Relaxed surfaces of Cs3B11H2Si (C2/m)

Miller indices refer to the conventional cell with roughly a = 25.7 Å, b = 4.4 Å, c = 8.8 Å, beta = 99.8°. A slab's termination, or an adsorbate's site, needn't be the most stable one. Unless it was free, the lattice is the bulk crystal's, which may come from another functional.

A (31-2) slab (88 B, 24 Cs, 16 H and 8 Si atoms), relaxed in r2SCAN+rVV10 with the first 48 atoms held:
136
Lattice="12.3775 0 0 6.1958 13.0228 0 0 0 28.4345" pbc="T T F"
B 7.744 8.475 12.387
B 13.933 8.515 12.377
Cs 4.669 7.309 12.692
H 7.744 7.276 12.681
Cs 10.819 7.297 12.655
H 13.932 7.323 12.669
B 6.825 9.828 13.001
B 8.653 9.812 12.995
B 12.997 9.799 13.025
B 14.878 9.813 13.032
B 3.733 1.736 13.095
B 5.561 1.721 13.089
B 9.885 1.735 13.058
B 11.767 1.749 13.065
Cs 7.717 4.239 13.397
H 10.831 4.226 13.421
H 4.641 4.273 13.409
Cs 13.945 4.252 13.434
B 10.831 3.033 13.713
B 4.642 3.074 13.703
B 5.568 10.127 14.222
B 9.892 10.1 14.201
B 11.773 10.091 14.213
B 16.117 10.116 14.234
Si 10.831 0.478 14.34
B 4.642 0.785 14.265
Cs 7.743 12.654 14.548
Cs 13.932 12.654 14.548
B 17.026 11.5 14.831
Si 10.838 11.808 14.755
B 3.723 2.158 14.873
B 5.551 2.17 14.861
B 9.895 2.195 14.882
B 11.776 2.186 14.895
B 4.649 9.212 15.392
B 10.838 9.252 15.382
H 4.649 8.013 15.686
Cs 7.724 8.034 15.661
Cs 13.951 8.046 15.698
H 10.837 8.06 15.674
B 5.558 10.549 16
B 9.902 10.536 16.03
B 11.783 10.55 16.037
B 16.108 10.565 16.006
B 2.465 2.458 16.094
B 6.79 2.473 16.063
B 8.672 2.486 16.07
B 13.015 2.474 16.1
Cs 7.625 11.616 7.509
Cs 14.012 11.569 7.614
H 10.775 7.412 8.338
B 5.489 8.672 8.276
B 16.242 8.657 8.279
Si 10.794 12.002 8.51
B 17.013 12.347 8.511
Si 17.035 10.42 8.667
B 10.831 10.144 9.029
Cs 13.797 6.821 9.115
B 10.815 8.397 9.057
B 9.971 0.504 9.196
B 11.642 0.537 9.153
B 3.867 0.709 9.162
Cs 7.889 6.816 9.193
B 5.447 0.694 9.266
B 4.687 7.757 9.444
H 4.699 6.577 9.731
B 0.618 1.013 10.032
B 2.467 1.006 10.041
B 6.847 0.96 10.124
B 8.632 0.973 10.108
Cs 10.803 3.436 10.15
B 5.545 9.118 10.111
B 16.163 9.089 10.094
B 11.784 9.19 10.093
B 9.85 9.272 10.094
Cs 4.66 3.576 10.302
H 7.727 3.531 10.404
H 13.932 3.502 10.417
B 1.549 2.312 10.707
B 7.739 2.339 10.709
B 6.843 9.404 11.231
B 8.63 9.438 11.229
B 13.009 9.386 11.209
B 14.863 9.362 11.201
B 7.747 0.037 11.301
Si 7.735 12.746 11.29
Si 13.948 11.085 11.726
Cs 10.834 11.921 11.685
Cs 17.042 11.859 11.658
B 7.726 10.789 11.845
B 2.504 1.442 11.874
B 6.8 1.419 11.878
B 8.644 1.432 11.87
B 12.995 1.452 11.867
H 7.726 4.969 16.386
H 13.932 5.01 16.377
Cs 4.613 5.073 16.438
Cs 10.858 5.063 16.392
B 7.715 3.79 16.689
B 13.942 3.824 16.675
B 6.806 10.84 17.164
B 8.649 10.813 17.19
B 13.052 10.848 17.204
B 14.842 10.86 17.157
B 1.555 1.518 17.278
Si 7.723 1.236 17.379
Cs 4.625 0.461 17.675
B 2.482 2.925 17.835
B 13.008 2.914 17.822
B 8.703 2.961 17.834
B 13.928 12.27 17.785
Si 7.732 12.555 17.783
Cs 10.815 0.33 17.917
B 6.744 2.973 17.851
B 7.698 9.918 18.325
B 13.96 9.87 18.326
H 7.69 8.735 18.587
H 13.964 8.694 18.606
Cs 10.825 8.374 18.816
B 3.7 3.216 18.93
B 14.722 11.254 18.875
B 5.537 3.263 18.951
B 9.826 3.308 18.976
B 11.878 3.261 18.956
Cs 4.653 8.743 19.018
B 6.869 11.239 18.991
B 13.021 11.23 18.993
B 8.661 11.177 19.051
B 10.079 11.299 19.803
B 11.609 11.333 19.773
B 10.863 3.564 20.106
B 4.613 3.363 20.202
Cs 7.387 1.332 20.933
Cs 1.75 1.434 20.894
H 10.902 3.932 21.247
H 4.57 3.468 21.404

A (31-2) slab (88 B, 24 Cs, 16 H and 8 Si atoms), relaxed in r2SCAN+rVV10 with the first 48 atoms held:
136
Lattice="12.3775 0 0 6.1958 13.0228 0 0 0 28.4345" pbc="T T F"
B 7.744 8.475 12.387
B 13.933 8.515 12.377
Cs 4.669 7.309 12.692
H 7.744 7.276 12.681
Cs 10.819 7.297 12.655
H 13.932 7.323 12.669
B 6.825 9.828 13.001
B 8.653 9.812 12.995
B 12.997 9.799 13.025
B 14.878 9.813 13.032
B 3.733 1.736 13.095
B 5.561 1.721 13.089
B 9.885 1.735 13.058
B 11.767 1.749 13.065
Cs 7.717 4.239 13.397
H 10.831 4.226 13.421
H 4.641 4.273 13.409
Cs 13.945 4.252 13.434
B 10.831 3.033 13.713
B 4.642 3.074 13.703
B 5.568 10.127 14.222
B 9.892 10.1 14.201
B 11.773 10.091 14.213
B 16.117 10.116 14.234
Si 10.831 0.478 14.34
B 4.642 0.785 14.265
Cs 7.743 12.654 14.548
Cs 13.932 12.654 14.548
B 17.026 11.5 14.831
Si 10.838 11.808 14.755
B 3.723 2.158 14.873
B 5.551 2.17 14.861
B 9.895 2.195 14.882
B 11.776 2.186 14.895
B 4.649 9.212 15.392
B 10.838 9.252 15.382
H 4.649 8.013 15.686
Cs 7.724 8.034 15.661
Cs 13.951 8.046 15.698
H 10.837 8.06 15.674
B 5.558 10.549 16
B 9.902 10.536 16.03
B 11.783 10.55 16.037
B 16.108 10.565 16.006
B 2.465 2.458 16.094
B 6.79 2.473 16.063
B 8.672 2.486 16.07
B 13.015 2.474 16.1
Cs 7.634 11.588 7.522
Cs 14.011 11.555 7.613
B 5.489 8.67 8.28
B 16.242 8.655 8.281
H 10.776 7.396 8.354
Si 10.803 12 8.509
B 17.014 12.344 8.505
Si 17.035 10.417 8.668
B 10.831 10.139 9.033
Cs 13.797 6.817 9.119
B 10.813 8.385 9.068
B 9.968 0.493 9.195
B 11.648 0.525 9.151
B 3.867 0.703 9.163
Cs 7.888 6.81 9.199
B 5.451 0.685 9.258
B 4.687 7.756 9.447
H 4.698 6.577 9.735
B 0.617 1.012 10.034
B 2.469 1.005 10.041
B 6.847 0.959 10.123
B 8.634 0.97 10.11
B 5.545 9.118 10.111
B 16.163 9.089 10.095
B 11.789 9.19 10.089
B 9.845 9.268 10.09
Cs 10.803 3.434 10.15
Cs 4.663 3.57 10.296
H 7.729 3.529 10.402
H 13.931 3.5 10.415
B 1.548 2.311 10.706
B 7.74 2.338 10.708
B 6.843 9.405 11.233
B 8.628 9.439 11.228
B 13.012 9.387 11.207
B 14.864 9.363 11.202
B 7.748 0.037 11.302
Si 7.735 12.746 11.292
Si 13.948 11.085 11.727
Cs 10.834 11.92 11.684
Cs 17.042 11.858 11.659
B 7.726 10.789 11.846
B 2.504 1.442 11.874
B 6.802 1.419 11.878
B 8.645 1.432 11.87
B 12.995 1.452 11.868
H 7.736 4.973 16.368
H 13.926 5.013 16.356
Cs 4.606 5.086 16.375
Cs 10.867 5.062 16.383
B 7.73 3.797 16.694
B 13.928 3.83 16.668
B 14.841 10.855 17.147
B 6.806 10.845 17.162
B 8.647 10.821 17.188
B 13.056 10.858 17.21
B 1.544 1.533 17.289
Si 7.728 1.271 17.43
Cs 4.624 0.487 17.711
B 2.48 2.943 17.82
B 12.992 2.937 17.824
B 6.699 2.998 17.818
B 8.766 2.989 17.822
B 13.911 12.291 17.785
Si 7.733 12.564 17.79
Cs 10.81 0.334 17.953
B 13.94 9.846 18.32
B 7.693 9.915 18.32
H 7.688 8.731 18.578
H 13.943 8.675 18.599
Cs 10.795 8.336 18.804
B 14.664 11.237 18.832
B 3.668 3.305 18.918
B 5.513 3.345 18.904
B 9.95 3.316 18.914
B 11.807 3.273 18.93
Cs 4.661 8.736 18.992
B 6.87 11.234 18.985
B 12.996 11.218 18.995
B 8.65 11.169 19.056
B 10.06 11.271 19.809
B 11.592 11.296 19.775
B 4.593 3.59 20.146
B 10.874 3.525 20.16
Cs 1.636 1.675 20.894
Cs 7.689 2.497 21.11
H 10.854 3.749 21.345
H 4.612 3.801 21.334

A (001) slab (88 B, 24 Cs, 16 H and 8 Si atoms), relaxed in r2SCAN+rVV10:
136
Lattice="8.7532 0 0 2.1883 12.8339 0 0 0 33.6288" pbc="T T F"
Cs 8.752 12.475 7.821
Cs 4.379 12.699 7.804
Cs 4.378 8.31 8.711
B 4.379 2.477 8.784
B 8.751 2.469 8.799
H 4.373 5.024 9.533
H 8.757 5.014 9.524
B 2.203 10.663 9.608
B 6.551 10.666 9.608
B 4.376 3.833 9.759
B 8.754 3.833 9.757
B 1.333 2.714 9.959
B 3.046 2.718 9.959
B 5.709 2.724 9.958
B 7.42 2.72 9.958
Si 4.384 1.165 10.229
Si 8.746 1.155 10.236
B 2.184 12.041 10.609
B 6.57 12.046 10.607
B 7.87 10.841 10.782
B 9.636 10.839 10.782
B 3.498 10.862 10.804
B 5.256 10.864 10.804
B 2.195 9.671 10.974
B 6.559 9.674 10.972
B 4.377 2.924 11.236
B 8.753 2.918 11.232
H 2.223 8.464 11.158
H 6.53 8.467 11.157
Cs 2.17 5.45 11.62
Cs 6.584 5.451 11.619
B 2.186 11.043 12.045
B 6.567 11.048 12.043
Cs 2.19 0.728 12.532
Cs 6.563 0.72 12.533
B 4.377 3.218 12.986
B 8.753 3.214 12.986
Cs 8.752 8.843 13.258
Cs 4.377 8.861 13.305
H 4.377 5.801 13.801
H 8.753 5.798 13.805
B 2.186 11.332 13.787
B 6.567 11.334 13.786
B 4.377 4.591 14.024
B 8.753 4.588 14.025
B 1.301 3.438 14.239
B 3.076 3.439 14.239
B 5.677 3.439 14.239
B 7.452 3.437 14.239
B 4.377 2.265 14.457
B 8.753 2.263 14.457
Si 4.376 0.237 14.827
Si 8.753 0.235 14.826
B 3.512 11.551 15.096
B 5.242 11.551 15.096
B 7.889 11.552 15.096
B 9.617 11.551 15.096
B 2.187 10.474 15.289
B 6.566 10.474 15.288
B 4.376 3.682 15.496
B 8.753 3.679 15.496
H 2.186 9.267 15.504
H 6.567 9.267 15.502
Cs 2.188 6.163 15.934
Cs 6.565 6.162 15.932
B 2.188 11.799 16.407
B 6.565 11.798 16.407
Cs 2.188 1.484 16.814
Cs 6.565 1.484 16.814
B 4.376 4.004 17.222
B 8.753 4.004 17.221
Cs 4.376 9.64 17.697
Cs 8.753 9.639 17.695
H 4.374 6.535 18.126
H 8.755 6.536 18.125
B 2.188 12.124 18.133
B 6.565 12.121 18.133
B 4.376 5.329 18.341
B 8.754 5.329 18.339
B 1.324 4.251 18.532
B 3.052 4.251 18.533
B 5.7 4.251 18.533
B 7.43 4.251 18.533
Si 4.377 2.732 18.802
Si 8.753 2.733 18.803
B 4.377 0.704 19.171
B 8.753 0.706 19.172
B 3.489 12.365 19.39
B 5.264 12.364 19.39
B 7.865 12.363 19.39
B 9.64 12.365 19.39
B 2.188 11.215 19.604
B 6.565 11.212 19.605
B 4.374 4.469 19.842
B 8.755 4.471 19.842
H 2.188 10.004 19.824
H 6.565 10.001 19.828
Cs 6.564 6.941 20.324
Cs 2.189 6.959 20.37
B 2.188 12.589 20.643
B 6.565 12.585 20.643
Cs 2.19 2.248 21.096
Cs 6.563 2.241 21.097
B 4.374 4.755 21.585
B 8.756 4.759 21.584
Cs 4.358 10.352 22.01
Cs 8.772 10.353 22.009
B 4.376 0.045 22.392
B 8.753 0.051 22.397
H 4.411 7.335 22.472
H 8.718 7.339 22.471
B 4.383 6.128 22.657
B 8.747 6.132 22.655
B 5.686 4.939 22.825
B 7.444 4.941 22.824
B 1.305 4.964 22.846
B 3.072 4.962 22.847
B 4.372 3.757 23.022
B 8.758 3.762 23.02
Si 4.369 1.804 23.4
Si 8.76 1.814 23.393
B 1.334 0.249 23.671
B 3.044 0.245 23.671
B 5.707 0.251 23.67
B 7.421 0.255 23.67
B 2.187 11.97 23.871
B 6.565 11.969 23.87
B 4.391 5.136 24.021
B 8.739 5.14 24.02
H 2.184 10.788 24.105
H 6.569 10.779 24.096
B 4.375 0.492 24.845
B 8.755 0.5 24.829
Cs 6.564 7.493 24.918
Cs 6.562 3.103 25.825
Cs 2.19 3.327 25.808

A (110) slab (66 B, 18 Cs, 12 H and 6 Si atoms), relaxed in r2SCAN+rVV10 with the first 36 atoms held:
102
Lattice="8.7512 0 0 -2.1769 12.8359 0 0 0 29.3176" pbc="T T F"
Cs 2.199 11.717 12.503
Cs 6.574 11.717 12.503
B 0.011 9.194 12.944
B 4.387 9.223 12.973
Cs 0.028 3.564 13.313
Cs 4.348 3.56 13.312
B 2.188 1.071 13.784
B 6.564 1.108 13.766
H 4.387 6.635 13.844
H 0.01 6.683 13.852
B 0.011 7.892 14.062
B 4.387 7.851 14.054
B -1.326 8.98 14.25
B 1.348 8.98 14.25
B 3.101 8.988 14.251
B 5.673 8.988 14.251
B 4.387 10.173 14.456
Si 0.011 10.485 14.51
Si 4.387 12.202 14.807
B 0.011 12.514 14.861
B 0.902 0.863 15.066
B 3.474 0.863 15.066
B 5.226 0.871 15.068
B 7.9 0.871 15.068
B 2.188 2.001 15.263
B 6.563 1.959 15.256
H 2.187 3.217 15.474
H 6.564 3.169 15.465
B 4.387 8.78 15.534
B 0.011 8.743 15.552
Cs 2.226 6.291 16.005
Cs 6.547 6.287 16.005
B 2.188 0.628 16.344
B 6.564 0.657 16.374
Cs 2.199 10.971 16.815
Cs 6.574 10.971 16.815
Cs 6.595 12.505 7.773
Cs 2.126 12.784 7.763
Cs 0.018 4.125 8.652
B 0.017 9.955 8.735
B 4.387 9.889 8.993
B 6.577 1.806 9.449
H 0.011 7.412 9.52
B 2.17 1.774 9.589
H 4.389 7.302 9.583
B 0.013 8.607 9.73
B 4.388 8.48 9.797
B -1.313 9.716 9.967
B 1.341 9.711 9.967
B 3.056 9.702 9.994
B 5.72 9.705 9.994
B 4.384 10.981 10.214
Si 0.019 11.26 10.201
Si 6.558 0.113 10.468
B 2.19 0.386 10.581
B 0.887 1.584 10.786
B 3.48 1.605 10.762
B 5.223 1.612 10.75
B 7.903 1.588 10.78
B 6.568 2.698 10.897
B 2.181 2.759 10.969
H 6.594 3.904 11.092
H 2.156 3.965 11.157
B 0.011 9.498 11.221
B 4.389 9.529 11.189
Cs 6.579 6.95 11.644
Cs 2.195 6.957 11.646
B 2.189 1.369 12.028
B 6.561 1.393 12.043
B 0.008 8.461 17.275
B 4.389 8.479 17.287
Cs -0.041 2.903 17.682
Cs 4.418 2.892 17.678
B 2.19 0.328 18.127
B 6.564 0.348 18.101
H 4.354 5.884 18.161
H 0.043 5.951 18.228
B 4.38 7.09 18.348
B 0.016 7.157 18.422
B 1.35 8.267 18.538
B 3.086 8.266 18.531
B -1.33 8.242 18.568
B 5.679 8.244 18.555
B 4.39 9.461 18.733
Si 0.005 9.743 18.85
Si 4.395 11.418 19.11
B 0.008 11.715 19.108
B 0.859 0.15 19.326
B 3.519 0.146 19.327
B 5.239 0.129 19.353
B 7.894 0.134 19.353
B 2.189 1.37 19.519
B 6.565 1.241 19.591
H 2.191 2.555 19.728
B 4.369 8.076 19.728
H 6.562 2.427 19.812
B 0.023 8.051 19.869
B 0.01 12.801 20.34
B 4.393 12.721 20.573
Cs 2.216 5.745 20.673
Cs 2.215 10.185 21.545
Cs 6.503 9.905 21.555

A (11-1) slab (66 B, 18 Cs, 12 H and 6 Si atoms), relaxed in r2SCAN+rVV10 with the first 37 atoms held:
102
Lattice="9.7846 0 0 -2.9258 12.6861 0 0 0 27.8837" pbc="T T F"
Si -0.969 11.893 11.889
B -0.969 9.27 12.093
B 3.107 2.504 12.209
H -0.97 8.046 12.188
B 6.462 2.539 12.406
Cs -0.954 4.891 12.441
B 0.227 10.417 12.603
Cs 8.806 0.152 12.797
B 1.375 2.535 12.795
B 3.526 10.454 12.798
B 4.674 2.572 12.99
Cs 5.855 8.099 13.153
B -1.561 10.451 13.188
H 5.871 4.943 13.406
B 1.795 10.486 13.384
B 5.87 3.72 13.501
Si 5.87 1.096 13.705
B 2.944 11.729 13.864
B 2.945 9.38 14.047
H 2.945 8.149 14.143
B 7.066 2.665 14.183
B 0.58 2.659 14.381
Cs 2.91 5.037 14.368
B 4.095 10.575 14.531
Cs 2.935 0.303 14.748
B -2.335 10.571 14.73
B 5.279 2.722 14.766
B 8.633 2.718 14.965
Cs 0.033 8.256 15.128
B 2.364 10.634 15.115
B 5.662 10.628 15.313
B -0.001 3.913 15.449
H -0.001 5.144 15.353
B -0.001 1.564 15.632
Si 6.858 12.197 15.791
B 6.858 9.573 15.995
H 6.857 8.35 16.09
H 0.743 9.161 6.92
B 0.973 9.53 8.041
Cs 1.131 4.229 8.064
Cs -1.678 12.474 8.318
B 8.407 2.285 8.558
Cs 7.745 8.027 8.608
B 5.073 2.457 8.799
B 2.267 9.927 8.856
B 6.671 2.401 9.104
B 5.407 10.172 9.059
B 3.62 2.43 9.294
B 0.421 9.937 9.42
B 7.925 3.491 9.628
H 7.969 4.709 9.564
B 3.734 10.171 9.576
Si 7.854 0.794 9.71
B 4.896 11.479 9.985
B 4.91 9.051 10.213
B 9.042 2.354 10.327
H 4.933 7.845 10.31
B 2.523 2.388 10.507
Cs 4.97 4.971 10.573
Cs 1.923 12.618 10.642
B 6.068 10.29 10.685
B 7.297 2.43 10.866
B -0.322 10.255 10.858
B 0.806 2.4 11.065
B 4.358 10.351 11.245
Cs 2.006 7.826 11.296
B -2.161 10.326 11.409
H 1.93 4.843 11.453
B 1.932 3.623 11.57
B 1.958 1.248 11.742
B 1.154 2.803 16.114
B 4.478 2.811 16.307
Cs 6.867 5.22 16.439
B -1.742 10.728 16.509
Cs 6.804 0.461 16.577
B -0.575 2.812 16.678
B 1.528 10.745 16.687
B 2.718 2.85 16.859
Cs 3.905 8.349 17.15
B 6.272 10.774 17.094
B -0.186 10.779 17.238
H 3.875 5.244 17.271
B 3.886 4.03 17.386
Si 3.886 1.374 17.666
B 0.969 12.053 17.736
B 0.97 9.615 17.892
B 5.089 2.962 18.03
H 0.939 8.399 17.993
B 8.381 2.824 18.139
B 2.114 10.853 18.399
B 5.252 11.013 18.43
B 3.359 3.021 18.627
B 6.601 2.871 18.722
Cs 0.968 5.066 18.812
B 0.47 10.903 18.857
B 3.711 10.999 18.883
B 7.706 1.778 19.386
Cs 1.198 0.694 19.533
B 7.922 3.441 19.596
Cs -2.069 9.108 19.59
Si 4.693 12.531 19.629
H 8.205 4.302 20.398

A (112) slab (88 B, 24 Cs, 16 H and 8 Si atoms), relaxed in r2SCAN+rVV10 with the first 48 atoms held:
136
Lattice="12.3775 0 0 0.0084 13.0191 0 0 0 28.4377" pbc="T T F"
B 1.545 1.569 12.377
B 7.734 1.61 12.386
H 1.546 2.761 12.668
Cs 4.659 2.778 12.692
H 7.734 2.809 12.679
Cs 10.809 2.784 12.653
B 0.61 0.285 13.027
B 2.491 0.272 13.033
B 6.815 0.257 13.002
B 8.643 0.273 12.996
B 3.702 8.346 13.065
B 5.583 8.332 13.072
B 9.927 8.345 13.102
B 11.755 8.36 13.097
Cs 1.534 5.839 13.407
Cs 7.761 5.833 13.445
H 10.837 5.809 13.42
H 4.647 5.856 13.43
B 4.648 7.049 13.722
B 10.836 7.008 13.712
B 3.738 12.989 14.235
B 5.566 12.978 14.223
B 9.891 13.005 14.202
B 11.772 13.014 14.215
B 10.836 9.297 14.271
Si 4.647 9.605 14.346
Cs 1.553 10.451 14.552
Cs 7.742 10.451 14.552
Si 10.836 11.298 14.759
B 4.648 11.606 14.834
B 3.712 7.888 14.89
B 5.593 7.897 14.902
B 9.918 7.925 14.881
B 11.746 7.913 14.869
B 10.828 0.835 15.383
B 4.639 0.876 15.393
Cs 1.564 2.045 15.698
H 10.828 2.027 15.674
H 4.639 2.075 15.685
Cs 7.714 2.051 15.659
B 3.729 12.543 16.008
B 5.557 12.558 16.002
B 9.901 12.571 16.033
B 11.782 12.557 16.039
B 0.607 7.612 16.071
B 2.488 7.598 16.078
B 6.832 7.611 16.108
B 8.66 7.627 16.103
Cs 7.622 11.485 7.511
Cs 1.631 11.536 7.621
B 3.856 1.427 8.282
B 5.479 1.412 8.278
H 10.762 2.675 8.343
B 4.633 10.756 8.512
Si 10.79 11.099 8.513
Si 4.657 12.683 8.666
B 10.83 12.959 9.032
B 10.806 1.689 9.061
Cs 1.418 3.263 9.115
Cs 7.874 3.265 9.195
B 10.06 9.37 9.164
B 5.46 9.55 9.161
B 3.784 9.583 9.202
B 11.641 9.387 9.271
B 4.678 2.327 9.446
H 4.69 3.507 9.734
B 6.809 9.065 10.041
B 8.662 9.074 10.046
B 9.838 0.809 10.093
B 11.776 0.895 10.093
B 3.776 0.994 10.096
B 5.534 0.964 10.112
B 0.662 9.119 10.131
B 2.449 9.105 10.115
Cs 4.621 6.616 10.156
Cs 10.853 6.526 10.318
H 1.537 6.548 10.411
H 7.753 6.578 10.425
B 1.555 7.74 10.716
B 7.744 7.768 10.714
B 8.618 0.644 11.229
B 0.622 0.697 11.21
B 2.477 0.721 11.202
B 6.833 0.678 11.233
B 1.564 10.041 11.307
Si 7.734 10.357 11.295
Cs 4.663 11.244 11.662
Cs 10.833 11.185 11.688
Si 1.569 12.018 11.729
B 7.724 12.314 11.847
B 2.462 8.646 11.877
B 6.812 8.627 11.874
B 8.698 8.639 11.881
B 0.617 8.661 11.885
Cs 4.673 4.999 16.437
Cs 10.809 5.039 16.419
H 1.543 5.115 16.396
H 7.752 5.074 16.389
B 1.532 6.295 16.698
B 7.759 6.26 16.685
B 2.463 12.248 17.159
B 0.673 12.262 17.206
B 6.804 12.268 17.167
B 8.648 12.295 17.193
B 7.751 8.568 17.284
Si 1.538 8.85 17.386
Cs 10.819 9.624 17.685
B 2.52 7.127 17.842
B 6.826 7.174 17.83
B 8.676 7.16 17.844
Si 7.731 10.554 17.788
B 1.548 10.84 17.788
B 0.562 7.11 17.859
Cs 4.632 9.761 17.913
B 1.573 0.22 18.327
B 7.687 0.173 18.326
H 1.579 1.397 18.604
H 7.68 1.357 18.586
Cs 10.816 1.727 18.815
B 9.895 6.862 18.936
B 2.344 11.854 18.879
Cs 4.645 1.341 19.023
B 3.642 6.799 18.99
B 5.693 6.846 18.969
B 11.731 6.815 18.956
B 0.642 11.88 18.996
B 6.868 11.872 18.994
B 8.658 11.934 19.056
B 10.077 11.818 19.806
B 11.608 11.783 19.776
B 4.677 6.572 20.127
B 10.807 6.709 20.208
Cs 1.217 8.738 20.944
Cs 7.948 8.65 20.901
H 4.726 6.24 21.278
H 10.767 6.608 21.41

A (112) slab (88 B, 24 Cs, 16 H and 8 Si atoms), relaxed in r2SCAN+rVV10 with the first 48 atoms held:
136
Lattice="12.3775 0 0 0.0084 13.0191 0 0 0 28.4377" pbc="T T F"
B 1.545 1.569 12.377
B 7.734 1.61 12.386
H 1.546 2.761 12.668
Cs 4.659 2.778 12.692
H 7.734 2.809 12.679
Cs 10.809 2.784 12.653
B 0.61 0.285 13.027
B 2.491 0.272 13.033
B 6.815 0.257 13.002
B 8.643 0.273 12.996
B 3.702 8.346 13.065
B 5.583 8.332 13.072
B 9.927 8.345 13.102
B 11.755 8.36 13.097
Cs 1.534 5.839 13.407
Cs 7.761 5.833 13.445
H 10.837 5.809 13.42
H 4.647 5.856 13.43
B 4.648 7.049 13.722
B 10.836 7.008 13.712
B 3.738 12.989 14.235
B 5.566 12.978 14.223
B 9.891 13.005 14.202
B 11.772 13.014 14.215
B 10.836 9.297 14.271
Si 4.647 9.605 14.346
Cs 1.553 10.451 14.552
Cs 7.742 10.451 14.552
Si 10.836 11.298 14.759
B 4.648 11.606 14.834
B 3.712 7.888 14.89
B 5.593 7.897 14.902
B 9.918 7.925 14.881
B 11.746 7.913 14.869
B 10.828 0.835 15.383
B 4.639 0.876 15.393
Cs 1.564 2.045 15.698
H 10.828 2.027 15.674
H 4.639 2.075 15.685
Cs 7.714 2.051 15.659
B 3.729 12.543 16.008
B 5.557 12.558 16.002
B 9.901 12.571 16.033
B 11.782 12.557 16.039
B 0.607 7.612 16.071
B 2.488 7.598 16.078
B 6.832 7.611 16.108
B 8.66 7.627 16.103
Cs 7.637 11.525 7.53
Cs 1.629 11.556 7.618
B 3.855 1.428 8.283
B 5.479 1.414 8.281
H 10.765 2.696 8.364
B 4.635 10.758 8.503
Si 10.804 11.1 8.512
Si 4.656 12.685 8.668
B 10.83 12.965 9.037
B 10.803 1.704 9.075
Cs 1.416 3.269 9.12
Cs 7.873 3.274 9.204
B 10.06 9.378 9.168
B 3.78 9.598 9.201
B 5.469 9.565 9.157
B 11.646 9.398 9.261
B 4.677 2.328 9.448
H 4.688 3.507 9.738
B 6.808 9.067 10.043
B 8.663 9.073 10.047
B 9.832 0.815 10.088
B 11.783 0.895 10.087
B 3.776 0.993 10.096
B 5.534 0.964 10.113
B 0.663 9.119 10.129
B 2.453 9.108 10.117
Cs 4.621 6.619 10.155
Cs 10.856 6.534 10.312
H 1.541 6.549 10.408
H 7.752 6.58 10.423
B 1.557 7.741 10.714
B 7.742 7.769 10.713
B 8.616 0.644 11.228
B 0.626 0.697 11.207
B 2.477 0.72 11.203
B 6.833 0.678 11.234
B 1.565 10.041 11.308
Si 7.733 10.357 11.297
Cs 4.662 11.245 11.664
Cs 10.833 11.186 11.686
Si 1.57 12.017 11.731
B 7.724 12.313 11.849
B 2.463 8.646 11.877
B 6.811 8.627 11.875
B 8.698 8.639 11.882
B 0.619 8.661 11.884
Cs 4.684 4.999 16.43
Cs 10.8 5.022 16.355
H 1.553 5.112 16.38
H 7.743 5.072 16.368
B 1.548 6.288 16.704
B 7.744 6.256 16.677
B 0.676 12.252 17.212
B 2.461 12.255 17.15
B 6.805 12.263 17.164
B 8.646 12.287 17.191
B 7.741 8.553 17.296
Si 1.543 8.816 17.436
Cs 10.818 9.596 17.723
B 0.516 7.087 17.826
B 2.583 7.101 17.83
B 8.674 7.141 17.829
B 6.809 7.152 17.833
Si 7.733 10.545 17.793
B 1.53 10.82 17.789
Cs 4.626 9.759 17.951
B 1.553 0.246 18.32
B 7.682 0.175 18.321
H 1.556 1.419 18.598
H 7.675 1.359 18.578
Cs 10.77 1.773 18.811
B 2.284 11.874 18.836
B 11.705 6.728 18.906
B 3.766 6.79 18.929
B 5.625 6.833 18.944
B 9.863 6.768 18.922
Cs 4.658 1.339 18.999
B 0.616 11.896 18.998
B 6.87 11.875 18.988
B 8.649 11.942 19.058
B 10.059 11.845 19.812
B 11.59 11.821 19.778
B 10.787 6.462 20.146
B 4.691 6.606 20.178
Cs 7.838 8.417 20.899
Cs 1.494 7.601 21.116
H 10.808 6.236 21.331
H 4.671 6.4 21.367
